Relaxed surfaces of Sc3AsSe2 (Immm)

Miller indices refer to the conventional cell with roughly a = 3.9 Å, b = 5.5 Å, c = 11.7 Å. A slab's termination, or an adsorbate's site, needn't be the most stable one. Unless it was free, the lattice is the bulk crystal's, which may come from another functional.

A (010) slab with C added as an adsorbate (As6CSc18Se12), relaxed in RPBE with the first 24 atoms held:
37
Lattice="7.8264 0 0 0 11.8242 0 0 0 20.4125" pbc="T T F"
Se 1.957 1.969 6.018
Se 5.87 1.969 6.018
Se 1.957 9.856 6.018
Se 5.87 9.856 6.018
As 1.957 5.912 6.055
As 5.87 5.912 6.055
Sc 0 0 6.398
Sc 3.913 0 6.398
Sc 0 4.055 6.359
Sc 3.913 4.055 6.359
Sc 0 7.769 6.359
Sc 3.913 7.769 6.359
As 0 0 8.956
As 3.913 0 8.956
Sc 1.957 1.877 8.956
Sc 5.87 1.877 8.956
Se 0 3.917 8.956
Se 3.913 3.917 8.956
Sc 1.957 5.912 8.956
Sc 5.87 5.912 8.956
Se 0 7.907 8.956
Se 3.913 7.907 8.956
Sc 1.957 9.947 8.956
Sc 5.87 9.947 8.956
C 1.957 2.011 11.192
Sc 0.311 0.352 11.529
Sc 3.602 0.352 11.529
Sc 0.26 3.788 11.566
Sc 3.653 3.788 11.566
Sc 4.016 7.721 11.561
Sc 7.724 7.721 11.561
Se 5.87 1.964 11.832
As 5.87 5.765 11.788
As 1.957 5.91 11.822
Se 5.87 9.815 11.806
Se 1.957 9.93 11.824
Se 1.957 2.027 13.196

A (010) slab with O added as an adsorbate (As6OSc18Se12), relaxed in RPBE with the first 24 atoms held:
37
Lattice="7.8264 0 0 0 11.8242 0 0 0 20.4125" pbc="T T F"
Se 1.957 1.969 6.018
Se 5.87 1.969 6.018
Se 1.957 9.856 6.018
Se 5.87 9.856 6.018
As 1.957 5.912 6.055
As 5.87 5.912 6.055
Sc 0 0 6.398
Sc 3.913 0 6.398
Sc 0 4.055 6.359
Sc 3.913 4.055 6.359
Sc 0 7.769 6.359
Sc 3.913 7.769 6.359
As 0 0 8.956
As 3.913 0 8.956
Sc 1.957 1.877 8.956
Sc 5.87 1.877 8.956
Se 0 3.917 8.956
Se 3.913 3.917 8.956
Sc 1.957 5.912 8.956
Sc 5.87 5.912 8.956
Se 0 7.907 8.956
Se 3.913 7.907 8.956
Sc 1.957 9.947 8.956
Sc 5.87 9.947 8.956
Sc 0 0 11.529
Sc 3.91 0 11.542
Sc 3.912 3.916 11.54
Sc 3.912 7.908 11.54
As 2.1 5.912 11.67
As 5.728 5.912 11.673
Se 1.93 1.97 11.922
Se 5.894 1.969 11.921
Se 1.93 9.854 11.922
Se 5.894 9.855 11.921
Sc 0.005 4.445 12.555
Sc 0.005 7.379 12.555
O 0.004 5.912 13.794

A (010) slab with O added as an adsorbate (As6OSc18Se12), relaxed in RPBE with the first 24 atoms held:
37
Lattice="7.8264 0 0 0 11.8242 0 0 0 20.4125" pbc="T T F"
Se 1.957 1.969 6.018
Se 5.87 1.969 6.018
Se 1.957 9.856 6.018
Se 5.87 9.856 6.018
As 1.957 5.912 6.055
As 5.87 5.912 6.055
Sc 0 0 6.398
Sc 3.913 0 6.398
Sc 0 4.055 6.359
Sc 3.913 4.055 6.359
Sc 0 7.769 6.359
Sc 3.913 7.769 6.359
As 0 0 8.956
As 3.913 0 8.956
Sc 1.957 1.877 8.956
Sc 5.87 1.877 8.956
Se 0 3.917 8.956
Se 3.913 3.917 8.956
Sc 1.957 5.912 8.956
Sc 5.87 5.912 8.956
Se 0 7.907 8.956
Se 3.913 7.907 8.956
Sc 1.957 9.947 8.956
Sc 5.87 9.947 8.956
Sc 3.913 0 11.529
Sc 0 4.031 11.567
Sc 3.913 4.068 11.574
Sc 0 7.793 11.567
Sc 3.913 7.756 11.574
Se 2.005 2.024 11.801
Se 5.822 2.024 11.801
As 1.943 5.912 11.845
As 5.884 5.912 11.845
Se 2.005 9.8 11.801
Se 5.822 9.8 11.801
Sc 0 0 12.505
O 0.003 0 14.204

A (103) slab with C added as an adsorbate (As3CSc9Se6), relaxed in RPBE with the first 12 atoms held:
19
Lattice="5.5125 0 0 -2.7563 8.3311 0 0 0 20.6313" pbc="T T F"
Se 2.756 0.016 6.133
As 0 2.834 6.114
Se 2.756 5.628 6.167
Sc 0 0.152 6.489
Sc 2.756 2.817 6.463
Sc 0 5.505 6.482
Sc 0 2.766 9.014
As 0 0.06 9.066
Sc 2.756 0.06 9.066
Se 2.756 2.866 9.062
Se 0 5.585 9.07
Sc 2.756 5.685 9.118
C 2.637 0.098 11.265
Sc 2.789 2.382 11.644
Sc 0.292 0.004 11.669
Sc 0.065 6.169 11.67
Se 0.023 2.757 11.873
As 2.802 5.615 11.915
Se 2.634 0.129 13.266

A (103) slab with O added as an adsorbate (As3OSc9Se6), relaxed in RPBE with the first 12 atoms held:
19
Lattice="5.5125 0 0 -2.7563 8.3311 0 0 0 20.6313" pbc="T T F"
Se 2.756 0.016 6.133
As 0 2.834 6.114
Se 2.756 5.628 6.167
Sc 0 0.152 6.489
Sc 2.756 2.817 6.463
Sc 0 5.505 6.482
Sc 0 2.766 9.014
As 0 0.06 9.066
Sc 2.756 0.06 9.066
Se 2.756 2.866 9.062
Se 0 5.585 9.07
Sc 2.756 5.685 9.118
Sc 0.01 0.055 11.641
Se 0.222 2.808 11.78
As 2.613 5.717 11.838
Se 2.775 0.121 12.09
Sc -0.168 5.619 12.406
Sc 3.387 3.423 12.923
O -0.97 4.582 13.86

A (103) slab with O added as an adsorbate (As3OSc9Se6), relaxed in RPBE with the first 12 atoms held:
19
Lattice="5.5125 0 0 -2.7563 8.3311 0 0 0 20.6313" pbc="T T F"
Se 2.756 0.016 6.133
As 0 2.834 6.114
Se 2.756 5.628 6.167
Sc 0 0.152 6.489
Sc 2.756 2.817 6.463
Sc 0 5.505 6.482
Sc 0 2.766 9.014
As 0 0.06 9.066
Sc 2.756 0.06 9.066
Se 2.756 2.866 9.062
Se 0 5.585 9.07
Sc 2.756 5.685 9.118
Sc 0.002 0.017 11.68
Sc 0.002 5.585 11.708
Se 0.002 2.817 11.825
Se 2.759 0.01 11.878
As 2.758 5.676 11.916
Sc 2.758 2.864 12.757
O 2.764 2.679 14.438
